Relaxed structures: SrZrSO6

Shear strain was applied to SrZrSO6 between [11-20] and [0001]. The strain is the decrease of the right angle between them, in hundredths of a radian. Indices refer to the conventional cell of the ordered crystal (P312). Only the atoms relaxed in the strained cells.

SrZrSO6 (P312), relaxed in LDA (VASP):
{"group": "P312", "cell": {"a": 5.086, "c": 5.061}, "sites": [["O", "6l", 0.4063, 0.0579, 0.6912], ["S", "1f", "2/3", "1/3", 0.5], ["Sr", "1a", 0, 0, 0], ["Zr", "1d", "1/3", "2/3", 0.5]]}

SrZrSO6 (P312), relaxed in r2SCAN+D3(BJ)-ATM (our DFT code):
{"group": "P312", "cell": {"a": 5.113, "c": 5.158}, "sites": [["O", "6l", 0.407, 0.0583, 0.6889], ["S", "1f", "2/3", "1/3", 0.5], ["Sr", "1a", 0, 0, 0], ["Zr", "1d", "1/3", "2/3", 0.5]]}

SrZrSO6 (P312), +1.2% shear strain between [11-20] and [0001], relaxed in r2SCAN (our DFT code):
{"group": "C2", "cell": {"a": 5.12, "b": 8.868, "c": 5.189, "beta": 90.69}, "sites": [["O", "4c", 0.1201, 0.5291, 0.3119], ["O", "4c", 0.1431, 0.7964, 0.3122], ["O", "4c", 0.2307, 0.1744, 0.3121], ["S", "2b", 0, 0.6666, 0.5], ["Sr", "2a", 0, 0.0001, 0], ["Zr", "2b", 0, 0.3335, 0.5]]}

SrZrSO6 (P312), +1.2% shear strain between [11-20] and [0001], relaxed in PBEsol (our DFT code):
{"group": "C2", "cell": {"a": 5.112, "b": 8.854, "c": 5.152, "beta": 90.69}, "sites": [["O", "4c", 0.1204, 0.5286, 0.3104], ["O", "4c", 0.1437, 0.7968, 0.3107], ["O", "4c", 0.2299, 0.1746, 0.3105], ["S", "2b", 0, 0.6666, 0.5], ["Sr", "2a", 0, 0.0001, 0], ["Zr", "2b", 0, 0.3335, 0.5]]}

SrZrSO6 (P312), +2.4% shear strain between [11-20] and [0001], relaxed in r2SCAN (our DFT code):
{"group": "C2", "cell": {"a": 5.12, "b": 8.868, "c": 5.19, "beta": 91.38}, "sites": [["O", "4c", 0.1181, 0.529, 0.3118], ["O", "4c", 0.141, 0.7963, 0.3124], ["O", "4c", 0.2287, 0.1745, 0.312], ["S", "2b", 0, 0.6666, 0.5], ["Sr", "2a", 0, 0, 0], ["Zr", "2b", 0, 0.3336, 0.5]]}

SrZrSO6 (P312), +2.4% shear strain between [11-20] and [0001], relaxed in PBEsol (our DFT code):
{"group": "C2", "cell": {"a": 5.112, "b": 8.854, "c": 5.152, "beta": 91.38}, "sites": [["O", "4c", 0.1184, 0.5285, 0.3102], ["O", "4c", 0.1416, 0.7967, 0.3108], ["O", "4c", 0.2279, 0.1747, 0.3104], ["S", "2b", 0, 0.6666, 0.5], ["Sr", "2a", 0, 0.0001, 0], ["Zr", "2b", 0, 0.3336, 0.5]]}

SrZrSO6 (P312), +3.6% shear strain between [11-20] and [0001], relaxed in r2SCAN (our DFT code):
{"group": "C2", "cell": {"a": 5.121, "b": 8.868, "c": 5.19, "beta": 92.06}, "sites": [["O", "4c", 0.116, 0.5289, 0.3116], ["O", "4c", 0.1388, 0.7963, 0.3125], ["O", "4c", 0.2267, 0.1746, 0.312], ["S", "2b", 0, 0.6666, 0.5], ["Sr", "2a", 0, 0, 0], ["Zr", "2b", 0, 0.3337, 0.5]]}

SrZrSO6 (P312), +3.6% shear strain between [11-20] and [0001], relaxed in PBEsol (our DFT code):
{"group": "C2", "cell": {"a": 5.112, "b": 8.854, "c": 5.153, "beta": 92.06}, "sites": [["O", "4c", 0.1163, 0.5285, 0.3101], ["O", "4c", 0.1394, 0.7966, 0.3109], ["O", "4c", 0.2259, 0.1748, 0.3103], ["S", "2b", 0, 0.6665, 0.5], ["Sr", "2a", 0, 0, 0], ["Zr", "2b", 0, 0.3337, 0.5]]}

SrZrSO6 (P312), +3.6% shear strain between [11-20] and [0001], relaxed in LDA (VASP):
{"group": "C2", "cell": {"a": 5.086, "b": 8.808, "c": 5.064, "beta": 92.06}, "sites": [["O", "4c", 0.1169, 0.5287, 0.3084], ["O", "4c", 0.1389, 0.7966, 0.3092], ["O", "4c", 0.2264, 0.1746, 0.3086], ["S", "2b", 0, 0.6666, 0.5], ["Sr", "2a", 0, 0, 0], ["Zr", "2b", 0, 0.3337, 0.5]]}

SrZrSO6 (P312), +3.6% shear strain between [11-20] and [0001], relaxed in r2SCAN+D3(BJ)-ATM (our DFT code):
{"group": "C2", "cell": {"a": 5.114, "b": 8.857, "c": 5.159, "beta": 92.06}, "sites": [["O", "4c", 0.1162, 0.5289, 0.3106], ["O", "4c", 0.1388, 0.7963, 0.3115], ["O", "4c", 0.2268, 0.1746, 0.311], ["S", "2b", 0, 0.6666, 0.5], ["Sr", "2a", 0, 0.9999, 0], ["Zr", "2b", 0, 0.3337, 0.5]]}
